Relaxed structures: amorphous Y36Si28Al22Ta14 oxide

A learned potential made each cell by melting and quenching, and set its density. DFT then relaxed only the atoms.

A cell of the glass (Al6O50Si8Ta4Y10), relaxed in r2SCAN:
78
Lattice="10.1254 0 0 0 10.1254 0 0 0 10.1254" pbc="T T T"
O 0.161 7.565 0.006
O 2.182 8.842 0.725
Y 2.736 0.893 0.946
O 9.207 3.69 0.867
Y 3.955 7.283 0.9
O 1.938 2.922 0.965
Y 6.422 0.508 1.243
Si 0.978 7.911 1.373
O 4.666 1.938 1.497
Al 1.975 4.78 1.498
O 3.749 5.031 1.568
O 1.905 6.632 1.773
O 4.55 9.306 1.84
Ta 5.141 3.752 1.903
O 7.254 2.378 1.963
O 6.574 5.018 1.986
Si 8.799 2.871 2.287
O 7.552 9.195 2.35
O 0.119 8.57 2.55
O 9.889 1.745 2.573
O 1.299 4.349 3.087
O 2.762 0.65 3.162
O 8.956 6.366 3.181
Si 4.031 9.781 3.343
Ta 8.495 8.195 3.515
O 8.793 3.902 3.564
O 5.042 3.777 3.761
O 5.29 0.267 4.144
Y 6.995 5.087 4.219
O 3.607 8.432 4.191
Y 1.202 2.119 4.252
Ta 0.166 5.293 4.297
O 6.846 7.422 4.318
O 1.16 6.817 4.721
Al 2.12 8.196 5.152
O 8.863 9.069 5.211
Y 5.098 2.18 5.372
O 1.265 9.715 5.411
O 2.932 2.602 5.536
O 6.931 3.29 5.556
O 0.535 3.983 5.588
O 9.626 1.495 5.682
Y 5.572 8.453 5.716
O 8.69 5.678 5.757
Si 9.91 10.075 5.972
Y 8.709 3.393 6.707
O 2.937 8.023 6.719
O 5.275 0.261 6.84
O 5.115 6.716 6.896
Al 2.77 3.575 6.979
O 2.835 5.305 7.034
Al 8.915 6.709 7.162
Si 3.601 6.642 7.417
O 4.446 3.085 7.559
O 0.464 7.181 7.596
O 7.658 7.905 7.621
O 9.945 9.835 7.594
O 1.517 3.072 8.126
O 7.016 3.768 8.195
Si 4.958 0.284 8.409
O 9.044 5.425 8.478
Y 1.736 8.874 8.517
Si 5.629 3.13 8.645
O 9.106 2.234 8.709
O 3.425 0.273 8.894
Al 9.321 0.535 9.012
O 3.273 7.065 8.99
O 5.799 1.524 9.122
Al 0.408 6.181 9.058
Si 7.144 8.361 9.101
O 5.633 9.08 9.123
Ta 0.566 2.959 9.708
O 8.009 9.681 9.654
O 0.729 0.888 9.878
O 5.4 4.005 9.985
O 1.169 4.936 9.99
Y 7.49 5.002 10.05
O 6.896 7.121 10.082

A cell of the glass (Al6O50Si8Ta4Y10), relaxed in r2SCAN:
78
Lattice="10.1254 0 0 0 10.1254 0 0 0 10.1254" pbc="T T T"
Y 8.79 8.41 0.122
O 0.997 8.16 0.183
Ta 7.011 4.992 0.527
O 8.232 6.296 0.508
Ta 8.623 1.609 0.641
O 4.735 0.543 0.743
Y 1.862 0.06 0.842
O 6.08 8.275 0.754
Ta 2.395 7.075 1.005
O 9.759 0.152 1.078
O 2.085 2.149 1.532
O 5.368 5.644 1.547
O 4.993 3.016 1.595
O 7.264 1.494 2.086
O 9.655 2.636 2.159
O 1.066 6.617 2.25
Al 5.501 1.175 2.284
Al 5.5 7.623 2.335
O 3.714 7.344 2.373
O 7.011 4.222 2.49
Si 5.341 4.315 2.548
Si 1.102 2.742 2.629
O 5.333 9.381 3.03
O 1.256 4.286 3.086
O 9.165 8.348 3.16
O 2.21 9.655 3.16
O 6.762 7.067 3.414
Si 0.595 5.719 3.495
O 9.081 5.728 3.602
O 4.452 1.433 3.705
Y 8.247 3.039 3.853
Si 8.286 7.198 3.862
O 4.651 4.45 3.966
O 1.134 1.94 4.112
Ta 3.812 9.715 4.18
Y 0.321 9.621 4.438
O 8.798 0.847 4.838
O 1.216 6.286 4.864
O 6.653 2.108 5.142
O 3.838 8.125 5.273
O 9.753 3.676 5.428
Y 3.423 5.878 5.389
Si 1.062 2.898 5.507
O 8.43 7.498 5.494
O 2.45 3.706 5.628
Y 4.52 2.611 5.749
O 3.562 0.502 5.883
Si 7.591 0.988 5.872
O 1.115 8.887 6.339
O 6.848 9.747 6.453
O 4.811 4.697 6.718
O 0.821 1.978 6.823
Y 0.182 6.961 6.845
Al 7.377 8.051 6.852
O 7.5 4.799 7.03
O 6.028 6.993 7.141
O 7.927 1.584 7.342
Y 3.101 8.972 7.313
O 2.504 6.538 7.4
Si 6.076 5.399 7.454
Y 9.013 3.518 7.742
O 5.309 1.968 7.998
O 0.34 5.145 8.114
O 8.628 8.029 8.105
Al 6.519 0.677 8.18
Al 1.406 2.024 8.452
Al 2.057 5.151 8.467
O 2.49 3.429 8.575
O 5.322 9.469 8.567
O 2.495 0.769 8.977
O 5.908 5.116 9.1
O 10.035 2.134 9.391
O 7.578 0.428 9.662
Y 4.115 2.496 9.687
O 7.877 3.401 10.041
O 2.64 5.6 10.088
O 3.485 8.527 10.108
Si 4.988 9.2 10.119

A cell of the glass (Al6O50Si8Ta4Y10), relaxed in r2SCAN:
78
Lattice="10.1254 0 0 0 10.1254 0 0 0 10.1254" pbc="T T T"
O 4.263 5.017 0.134
Y 4.492 0.244 0.234
O 0.064 3.007 0.317
O 4.622 7.905 0.324
O 9.697 8.527 0.284
Si 1.159 8.831 0.642
O 3.611 2.398 0.758
Al 8.242 7.452 0.876
O 1.646 0.132 1.137
O 8.484 1.163 1.388
Si 8.936 2.751 1.38
O 7.866 3.944 1.39
Al 0.898 6.064 1.447
O 1.821 7.57 1.395
O 7.173 8.879 1.417
O 5.894 1.195 1.579
O 6.732 6.324 1.55
Y 1.699 2.22 1.797
Si 7.189 0.33 1.924
O 9.387 6.45 1.958
Ta 5.349 7.635 2.035
O 1.969 4.838 2.225
O 4.607 9.305 2.477
O 9.72 2.804 2.84
O 4.049 6.576 2.969
O 4.311 4.044 3.325
Si 3.168 5.212 3.267
Y 7.904 5.461 3.273
O 7.183 0.272 3.585
O 2.642 1.603 3.616
O 6.696 7.411 3.823
Y 4.696 0.67 4.063
O 6.894 3.625 4.076
Y 8.476 1.843 4.559
Si 5.374 3.839 4.586
O 2.489 5.559 4.684
O 0.437 0.729 4.793
Si 1.863 1.534 5.04
O 9.019 8.532 4.971
Ta 7.098 8.732 5.235
O 5.14 9.025 5.194
O 4.895 2.504 5.37
O 9.093 5.01 5.388
Al 0.385 9.196 5.53
O 5.075 5.069 5.61
Y 4.005 7.082 5.69
O 1.758 8.068 5.659
O 2.89 0.494 5.833
O 1.756 2.902 5.829
O 7.355 0.406 6.102
Y 0.892 6.041 6.181
O 8.321 2.671 6.556
O 6.904 7.636 6.716
Y 3.549 3.687 6.845
Si 8.714 4.214 6.785
O 0.63 9.803 7.204
O 2.818 5.775 7.297
Ta 2.589 9.625 7.486
O 7.573 5.064 7.568
O 9.62 7.369 7.57
O 10.098 4.369 7.656
O 3.793 8.212 7.658
Al 7.974 6.787 7.794
Ta 7.427 1.178 8.02
Al 9.906 8.854 8.516
O 3.129 0.744 8.644
O 4.932 3.305 8.598
O 8.648 10.081 8.608
O 5.914 0.452 8.724
O 2.387 3.542 8.904
O 7.656 2.687 9.104
O 1.618 8.627 9.147
Al 0.742 4.087 9.191
Y 3.076 6.7 9.324
O 7.718 6.744 9.486
Si 3.804 3.527 9.749
Y 6.684 4.589 9.742
O 1.048 5.649 9.889

A cell of the glass (Al7O53Si8Ta4Y11), relaxed in r2SCAN:
83
Lattice="10.327 0 0 0 10.327 0 0 0 10.327" pbc="T T T"
Ta 2.597 2.622 0.138
O 9.129 6.462 0.081
Y 1.486 9.322 0.318
O 2.847 0.762 0.403
O 3.704 8.486 0.493
O 6.17 2.194 0.866
O 1.341 3.806 0.949
Si 4.784 7.426 1.129
Si 7.064 3.508 1.27
O 7.915 9.924 1.363
O 0.721 7.603 1.488
O 8.599 3.057 1.628
Si 9.601 6.894 1.581
Y 4.586 0.107 1.663
O 5.833 8.397 1.862
O 0.684 0.557 2.15
O 9.999 5.369 2.141
O 4.147 6.332 2.141
Y 1.981 5.638 2.172
O 3.664 2.157 2.292
O 8.425 7.384 2.534
Y 9.03 1.084 2.636
O 6.587 4.353 2.558
Al 7.336 8.779 2.87
O 2.877 9.366 3.106
O 5.876 0.074 3.493
Al 1.724 0.335 3.513
O 2.999 4.325 3.63
Y 8.649 4.58 3.664
Si 3.398 2.755 3.764
O 1.492 6.842 3.875
Y 5.104 5.348 3.952
O 8.507 9.767 3.968
O 8.997 2.521 4.298
O 6.53 8.088 4.423
O 2.32 1.731 4.473
O 4.808 2.98 4.669
Ta 2.428 8.143 4.686
O 0.938 9.629 4.775
O 7.143 5.633 5.105
O 3.813 6.718 5.189
Ta 5.619 9.701 5.229
Al 9.522 9.468 5.369
O 3.824 9.514 5.515
O 9.629 5.062 5.688
Al 9.034 2.182 6.022
Al 7.216 7.349 5.97
O 6.165 0.949 6.18
O 8.852 8.077 6.237
O 9.615 0.568 6.411
O 1.629 7.862 6.433
Ta 5.296 2.614 6.577
O 0.251 2.904 6.645
O 7.64 3.227 6.57
Al 8.03 4.933 6.562
O 1.905 4.987 6.745
Al 3.425 5.798 6.665
Si 0.389 4.521 6.825
O 6.081 8.508 6.773
O 4.796 4.628 6.887
O 3.705 1.932 6.984
Y 1.647 1.14 7.072
O 7.377 6.208 7.573
Si 2.196 8.025 7.941
O 3.565 7.063 7.95
O 9.871 4.978 8.159
O 2.525 9.584 8.266
O 5.91 2.622 8.512
Y 9.219 7.512 8.479
Y 5.232 8.632 8.783
O 1.576 2.323 8.953
Y 5.594 4.938 9.018
O 1.104 7.547 9.002
O 7.433 8.743 9.259
O 7.876 1.077 9.512
Si 6.324 1.555 9.655
O 5.375 0.271 9.757
O 9.782 9.555 9.754
O 3.944 3.806 10.005
O 5.43 6.769 10.118
Si 8.238 9.88 10.082
O 7.317 4.321 10.225
Y 9.669 4.328 10.294

A cell of the glass (Al6O50Si8Ta4Y10), relaxed in r2SCAN:
78
Lattice="10.1254 0 0 0 10.1254 0 0 0 10.1254" pbc="T T T"
Si 2.414 7.56 0.235
Ta 3.23 3.959 0.3
O 3.266 2.038 0.647
Y 5.465 1.099 0.831
O 9.589 5.618 0.769
O 2.112 6.025 0.752
Si 7.273 8.051 1.341
O 6.087 9.186 1.305
O 9.6 1.786 1.446
O 4.458 4.78 1.368
O 1.491 3.836 1.468
O 2.4 8.541 1.489
O 6.98 2.386 1.566
Si 0.801 5.317 1.565
Y 6.549 4.697 2.056
O 6.477 6.884 2.149
O 8.504 8.591 2.282
Y 1.655 1.767 2.385
Si 8.325 2.212 2.446
O 8.53 3.723 2.991
O 0.626 5.915 3.052
O 4.785 0.665 3.184
Y 0.947 8.262 3.223
Y 4.835 8.353 3.204
O 8.23 1.025 3.596
O 1.078 0.207 3.689
O 5.688 3.546 3.745
Al 7.917 9.386 3.759
O 3.04 2.669 3.887
O 2.819 7.864 4.161
O 0.66 2.838 4.311
Ta 4.843 2.139 4.415
O 6.532 8.65 4.521
Y 9.531 4.789 4.663
O 9.27 8.92 4.811
O 4.915 6.612 4.87
O 7.639 5.886 4.981
Al 3.225 6.65 5.325
Y 10.01 0.955 5.441
O 2.448 5.111 5.528
Ta 2.081 3.211 5.585
O 6.105 1.599 5.772
O 8.613 2.898 5.948
O 0.154 6.782 5.874
Ta 6.449 6.829 5.988
O 3.921 2.718 6.175
Si 9.436 8.098 6.219
Si 7.386 2.035 6.616
O 0.509 4.051 6.644
O 1.636 1.67 6.656
O 7.977 7.872 6.905
O 8.115 0.64 6.959
O 2.991 7.19 7.003
O 0.188 9.172 7.078
O 6.039 5.594 7.334
O 5.325 8.305 7.338
Al 9.153 3.656 7.679
Y 1.254 5.819 7.684
O 7.196 3.103 7.847
Si 3.842 8.209 7.955
O 2.91 9.584 8.045
Y 3.6 1.686 8.121
O 9.146 5.374 8.196
Y 7.057 9.433 8.405
Al 1.174 9.397 8.493
Al 6.134 4.319 8.581
O 2.422 4.292 8.748
O 5.304 0.587 8.868
O 9.598 2.638 9
O 4.771 3.391 9.189
O 1.227 7.779 9.239
O 3.806 7.58 9.489
O 0.69 0.449 9.661
Al 8.404 5.942 9.671
O 8.103 0.505 9.853
Si 9.464 1.342 9.927
O 7.001 4.946 9.968
O 7.783 7.626 9.96

A cell of the glass (Al6O50Si8Ta4Y10), relaxed in r2SCAN:
78
Lattice="10.1254 0 0 0 10.1254 0 0 0 10.1254" pbc="T T T"
O 6.821 5.613 0.108
O 9.478 5.564 0.159
O 7.686 0.169 0.284
O 6.887 2.823 0.382
Ta 0.824 4.113 0.352
O 3.321 7.485 0.371
O 2.472 0.223 0.52
O 2.421 3.017 0.657
Al 2.043 8.606 0.665
Si 8.123 6.102 0.893
O 8.152 7.75 0.989
O 9.856 2.625 1.257
O 4.577 4.393 1.3
Y 0.117 0.525 1.623
Y 4.829 9.928 1.583
Si 3.601 3.13 1.744
O 4.553 1.886 2.058
O 1.164 4.886 2.105
O 1.034 8.532 2.16
Y 3.98 6.497 2.291
O 8.12 5.568 2.433
Y 8.212 3.136 2.63
O 5.82 6.983 2.948
O 3.434 8.809 2.871
O 8.626 0.81 3.004
O 6.088 0.162 3.338
O 3.04 3.417 3.26
Si 1.943 9.086 3.425
O 1.437 0.524 3.524
Al 7.409 6.836 3.531
Si 7.572 10.057 3.924
Ta 1.561 4.64 3.988
O 2.784 5.997 4.022
O 7.938 8.456 4.028
O 9.695 3.867 4.139
O 7.007 2.795 4.357
Y 4.8 2.416 4.53
O 1.632 8.492 4.896
O 0.442 6.011 4.973
O 7.797 6.114 5.124
O 7.773 0.357 5.504
O 3.565 0.879 5.604
Y 1.426 1.287 5.649
O 1.792 3.442 5.595
Ta 8.892 4.697 5.771
Si 1.024 7.3 5.847
Al 7.454 2.104 5.992
O 4.462 4.128 5.988
O 9.308 2.483 6.36
O 5.797 1.78 6.519
Y 7.486 8.122 6.467
O 9.836 7.92 6.579
O 7.292 3.944 6.66
Al 5.75 4.798 6.988
O 2.017 6.802 7.037
O 5.549 9.186 7.135
O 5.918 6.536 7.155
Ta 4.52 0.634 7.33
O 9.638 5.248 7.3
Y 2.845 4 7.567
O 0.51 0.771 7.768
Si 9.599 2.025 7.925
O 2.902 1.769 8.018
O 3.2 9.4 8.09
O 8.059 1.668 8.358
Y 4.457 7.618 8.422
O 4.948 4.363 8.574
Y 0.222 6.976 8.558
O 8.11 8.236 8.595
O 0.231 3.077 8.848
Al 1.96 0.285 8.855
O 5.51 1.067 9.129
O 1.772 5.185 9.254
O 0.842 8.892 9.538
Si 6.997 1.466 9.593
Si 7.41 8.675 9.965
Al 5.786 4.238 10.104
O 5.805 8.541 10.069
